Relaxed structures from a DFT study of CH2NC(CH3)NCH adsorbed on Al/Co-terminated CoAl(110)

They can include metastable forms and reference structures, such as a clean host or a free molecule. Learned potentials proposed many of the starting structures, and made any amorphous part.

A slab (Al32C4Co32H6N2), relaxed in rev-vdW-DF2 with the first 32 atoms held:
76
Lattice="9.8332 0 0 -3.2777 9.2708 0 0 0 22.5" pbc="T T F"
Al 0 0 6
Co 2.458 0 6
Al 4.917 0 6
Co 7.375 0 6
Co -0.819 2.318 6
Al 1.639 2.318 6
Co 4.097 2.318 6
Al 6.555 2.318 6
Al -1.639 4.635 6
Co 0.819 4.635 6
Al 3.278 4.635 6
Co 5.736 4.635 6
Co -2.458 6.953 6
Al 0 6.953 6
Co 2.458 6.953 6
Al 4.917 6.953 6
Co 0.819 1.159 8.007
Al 3.278 1.159 8.007
Co 5.736 1.159 8.007
Al 8.194 1.159 8.007
Al 0 3.477 8.007
Co 2.458 3.477 8.007
Al 4.917 3.477 8.007
Co 7.375 3.477 8.007
Co -0.819 5.794 8.007
Al 1.639 5.794 8.007
Co 4.097 5.794 8.007
Al 6.555 5.794 8.007
Al -1.639 8.112 8.007
Co 0.819 8.112 8.007
Al 3.278 8.112 8.007
Co 5.736 8.112 8.007
Al 0.013 0.009 9.982
Al 4.928 0.006 10.016
Co 7.38 0.013 9.987
Co 4.09 2.317 10.012
Al 6.555 2.322 10.038
Co 9.007 2.319 10.002
Co 0.813 4.613 9.97
Al 3.275 4.624 10.025
Co 5.714 4.649 10.024
Al 8.181 4.635 9.999
Al 4.937 6.941 10.035
Co -2.453 6.955 10.001
Al -0.015 6.961 10.02
Co 2.459 6.96 9.996
Co -0.799 9.264 10.027
Al 1.632 2.316 10.051
Co -0.861 5.744 11.929
Al 1.531 5.789 11.921
Co 5.841 8.194 11.917
Co 0.761 1.106 11.951
Co 7.399 3.52 11.952
Co 4.052 5.708 12.029
Al 3.486 8.09 11.977
Co 0.867 8.217 12.033
Co 5.619 1.105 12.06
Al 3.173 1.219 12.114
Al 0.018 3.446 12.133
Al 4.974 3.426 12.101
Co 2.514 3.541 12.089
Al 8.133 1.19 12.161
Al 6.522 5.833 12.156
Al -1.582 8.085 12.17
N 2.325 7.963 13.467
C 1.776 9.256 13.535
N 2.92 5.772 13.651
C 2.64 4.363 13.974
C 2.223 6.787 14.198
H 4.554 0.249 14.481
H 3.496 3.929 14.511
H 1.727 4.239 14.577
H 0.346 6.41 15.163
C 1.383 6.686 15.424
H 1.35 7.66 15.931
H 1.781 5.93 16.113

A slab (Al32C4Co32H6N2), relaxed in rev-vdW-DF2 with the first 32 atoms held:
76
Lattice="9.8332 0 0 -3.2777 9.2708 0 0 0 22.5" pbc="T T F"
Al 0 0 6
Co 2.458 0 6
Al 4.917 0 6
Co 7.375 0 6
Co -0.819 2.318 6
Al 1.639 2.318 6
Co 4.097 2.318 6
Al 6.555 2.318 6
Al -1.639 4.635 6
Co 0.819 4.635 6
Al 3.278 4.635 6
Co 5.736 4.635 6
Co -2.458 6.953 6
Al 0 6.953 6
Co 2.458 6.953 6
Al 4.917 6.953 6
Co 0.819 1.159 8.007
Al 3.278 1.159 8.007
Co 5.736 1.159 8.007
Al 8.194 1.159 8.007
Al 0 3.477 8.007
Co 2.458 3.477 8.007
Al 4.917 3.477 8.007
Co 7.375 3.477 8.007
Co -0.819 5.794 8.007
Al 1.639 5.794 8.007
Co 4.097 5.794 8.007
Al 6.555 5.794 8.007
Al -1.639 8.112 8.007
Co 0.819 8.112 8.007
Al 3.278 8.112 8.007
Co 5.736 8.112 8.007
Co 2.432 0.012 10.03
Al 4.905 0 9.993
Co -0.815 2.326 10.02
Al 1.661 2.308 10.033
Co 4.102 2.321 10.002
Al 6.54 2.328 10.024
Al -1.625 4.643 10.012
Co 0.821 4.644 10.002
Al 3.29 4.643 9.987
Co 5.761 4.628 10.021
Al 4.903 6.945 10.028
Al 0.003 6.954 10.044
Co 2.456 6.957 9.999
Co 7.367 6.953 10.015
Co 4.091 9.246 9.969
Al 6.547 9.265 10
Co 5.685 1.101 11.932
Al 8.048 1.147 11.918
Co 2.561 3.541 11.928
Co 4.061 5.75 11.946
Co 0.866 8.168 11.949
Al 0.203 3.453 12.006
Co -0.91 5.783 12.038
Co 5.794 8.174 12.049
Co 0.777 1.043 12.056
Co 7.468 3.6 12.057
Al 1.616 5.835 12.124
Al 6.456 5.852 12.08
Al -1.553 8.073 12.094
Al 3.263 1.189 12.152
Al 4.981 3.452 12.151
Al 3.31 8.088 12.164
N -0.975 3.321 13.536
N -0.303 1.188 13.588
C 6.512 9.09 13.566
C 8.16 4.538 13.707
H -0.922 5.431 13.77
C 8.789 2.107 14.204
H -2.845 8.703 14.484
H 7.484 4.627 14.568
H 6.978 2.322 15.311
C 7.972 1.862 15.421
H 7.844 0.783 15.576
H 8.459 2.293 16.311

A slab (Al32C4Co32H6N2), relaxed in rev-vdW-DF2 with the first 32 atoms held:
76
Lattice="9.8332 0 0 -3.2777 9.2708 0 0 0 22.5" pbc="T T F"
Al 0 0 6
Co 2.458 0 6
Al 4.917 0 6
Co 7.375 0 6
Co -0.819 2.318 6
Al 1.639 2.318 6
Co 4.097 2.318 6
Al 6.555 2.318 6
Al -1.639 4.635 6
Co 0.819 4.635 6
Al 3.278 4.635 6
Co 5.736 4.635 6
Co -2.458 6.953 6
Al 0 6.953 6
Co 2.458 6.953 6
Al 4.917 6.953 6
Co 0.819 1.159 8.007
Al 3.278 1.159 8.007
Co 5.736 1.159 8.007
Al 8.194 1.159 8.007
Al 0 3.477 8.007
Co 2.458 3.477 8.007
Al 4.917 3.477 8.007
Co 7.375 3.477 8.007
Co -0.819 5.794 8.007
Al 1.639 5.794 8.007
Co 4.097 5.794 8.007
Al 6.555 5.794 8.007
Al -1.639 8.112 8.007
Co 0.819 8.112 8.007
Al 3.278 8.112 8.007
Co 5.736 8.112 8.007
Al 4.928 0.013 10.046
Co 7.354 0.016 10.023
Al 1.644 2.301 9.98
Co 4.127 2.322 10.014
Co 9.01 2.316 10.02
Al -1.638 4.636 9.997
Co 0.805 4.648 9.993
Al 3.267 4.648 9.99
Co 7.384 6.924 10.018
Al 0.013 6.963 9.992
Co 2.454 6.969 9.997
Al 4.916 6.952 9.998
Al -3.268 9.247 10.007
Co -0.807 9.251 9.985
Al 6.562 2.325 10.052
Co 5.756 4.619 10.064
Co 0.881 1.096 11.926
Co 2.453 3.441 11.88
Co 4.081 5.818 11.906
Co 0.829 8.08 11.939
Co 5.754 8.052 11.929
Al 3.266 1.135 12.022
Co -0.794 5.742 11.983
Al 8.32 1.045 12.09
Al 0.148 3.39 12.092
Co 7.631 3.369 12.082
Al 4.768 3.551 12.117
Al 1.667 5.754 12.122
Al -1.648 8.047 12.142
Al 3.303 8.099 12.136
Co 5.788 1.173 12.152
Al 6.469 5.774 12.239
C -1.296 4.765 13.468
N 5.633 2.615 13.623
N 7.15 4.438 13.609
C 6.923 3.076 13.951
C 5.165 1.374 14.062
H 4.093 1.362 14.298
H -0.672 4.438 14.32
H 5.763 0.828 14.794
H 7.769 1.376 15
C 7.627 2.458 15.13
H 8.619 2.894 15.282
H 7.027 2.624 16.041

A slab (Al32C4Co32H6N2), relaxed in rev-vdW-DF2 with the first 32 atoms held:
76
Lattice="9.8332 0 0 -3.2777 9.2708 0 0 0 22.5" pbc="T T F"
Al 0 0 6
Co 2.458 0 6
Al 4.917 0 6
Co 7.375 0 6
Co -0.819 2.318 6
Al 1.639 2.318 6
Co 4.097 2.318 6
Al 6.555 2.318 6
Al -1.639 4.635 6
Co 0.819 4.635 6
Al 3.278 4.635 6
Co 5.736 4.635 6
Co -2.458 6.953 6
Al 0 6.953 6
Co 2.458 6.953 6
Al 4.917 6.953 6
Co 0.819 1.159 8.007
Al 3.278 1.159 8.007
Co 5.736 1.159 8.007
Al 8.194 1.159 8.007
Al 0 3.477 8.007
Co 2.458 3.477 8.007
Al 4.917 3.477 8.007
Co 7.375 3.477 8.007
Co -0.819 5.794 8.007
Al 1.639 5.794 8.007
Co 4.097 5.794 8.007
Al 6.555 5.794 8.007
Al -1.639 8.112 8.007
Co 0.819 8.112 8.007
Al 3.278 8.112 8.007
Co 5.736 8.112 8.007
Al 0.013 0.002 10.024
Al 4.925 0.001 10.005
Al 1.66 2.334 9.999
Co 4.109 2.318 9.998
Al 6.553 2.301 10.017
Co 9.006 2.322 9.997
Al 3.266 4.632 9.994
Co 5.73 4.604 9.969
Al 8.185 4.63 9.997
Co 0.789 4.658 10.027
Co -2.462 6.971 10.042
Al 0.004 6.957 10.047
Co 2.457 6.953 10.002
Al 4.901 6.958 10.029
Co -0.811 9.268 10.003
Co 4.126 9.256 10.022
Co 5.739 1.127 11.94
Co 0.859 1.215 11.884
Co 2.501 3.507 11.945
Co 4.044 5.727 11.931
Al 6.415 5.763 11.918
Co 7.442 3.498 12.031
Co -0.86 5.699 12.045
Co 0.882 8.152 11.95
Al 8.18 1.185 12.078
Al 0.091 3.442 12.097
Al 1.627 5.805 12.15
Al 3.317 8.084 12.129
Al -1.523 8.157 12.129
Co 5.808 8.191 12.097
Al 3.294 1.192 12.154
Al 4.949 3.448 12.163
C 8.227 4.384 13.527
N -1.927 5.74 13.573
N 7.051 7.833 13.682
C 6.054 8.768 14.017
H -0.104 0.498 14.237
C 7.091 6.554 14.228
H -1.101 4.009 14.435
H 5.293 8.441 14.733
H 5.219 6.264 15.226
C 6.296 6.133 15.416
H 6.481 5.073 15.628
H 6.568 6.733 16.299

A slab (Al32C4Co32H6N2), relaxed in rev-vdW-DF2 with the first 32 atoms held:
76
Lattice="9.8332 0 0 -3.2777 9.2708 0 0 0 22.5" pbc="T T F"
Al 0 0 6
Co 2.458 0 6
Al 4.917 0 6
Co 7.375 0 6
Co -0.819 2.318 6
Al 1.639 2.318 6
Co 4.097 2.318 6
Al 6.555 2.318 6
Al -1.639 4.635 6
Co 0.819 4.635 6
Al 3.278 4.635 6
Co 5.736 4.635 6
Co -2.458 6.953 6
Al 0 6.953 6
Co 2.458 6.953 6
Al 4.917 6.953 6
Co 0.819 1.159 8.007
Al 3.278 1.159 8.007
Co 5.736 1.159 8.007
Al 8.194 1.159 8.007
Al 0 3.477 8.007
Co 2.458 3.477 8.007
Al 4.917 3.477 8.007
Co 7.375 3.477 8.007
Co -0.819 5.794 8.007
Al 1.639 5.794 8.007
Co 4.097 5.794 8.007
Al 6.555 5.794 8.007
Al -1.639 8.112 8.007
Co 0.819 8.112 8.007
Al 3.278 8.112 8.007
Co 5.736 8.112 8.007
Al 4.894 0.015 10.022
Co 7.393 0.005 9.982
Al 1.634 2.312 9.997
Co 4.091 2.315 10
Al 6.553 2.325 9.986
Co 9.012 2.317 9.997
Al -1.63 4.629 10.032
Al 3.288 4.617 10.024
Co 5.727 4.636 9.991
Co 0.82 4.652 10.025
Al 0.006 6.948 10.016
Co 2.455 6.942 10.013
Al 4.925 6.953 9.987
Co 7.369 6.961 10.028
Co -0.814 9.253 10.026
Al 9.824 0.008 10.054
Co 5.757 1.248 11.926
Co 2.432 3.403 11.937
Co 7.34 3.418 11.934
Al 3.188 8.251 11.919
Co 0.841 1.218 11.957
Co -0.812 5.888 12.04
Co 4.192 5.881 11.993
Al 8.219 1.156 12.147
Al -0.032 3.503 12.119
Al 1.792 5.682 12.117
Al 6.624 5.705 12.052
Co 0.734 8.02 12.068
Co 5.636 8.01 12.091
Al -1.742 8.192 12.081
Al 3.305 1.134 12.156
Al 4.88 3.513 12.154
C 4.277 7.115 13.397
N 1.393 6.887 13.636
C -0.029 6.984 13.646
H -0.533 5.902 13.707
H 5.391 7.602 13.668
N 3.537 7.413 14.494
H -0.466 7.548 14.481
C 2.24 7.296 14.664
H 1.053 8.573 15.918
C 1.648 7.645 15.99
H 0.978 6.85 16.355
H 2.454 7.81 16.712
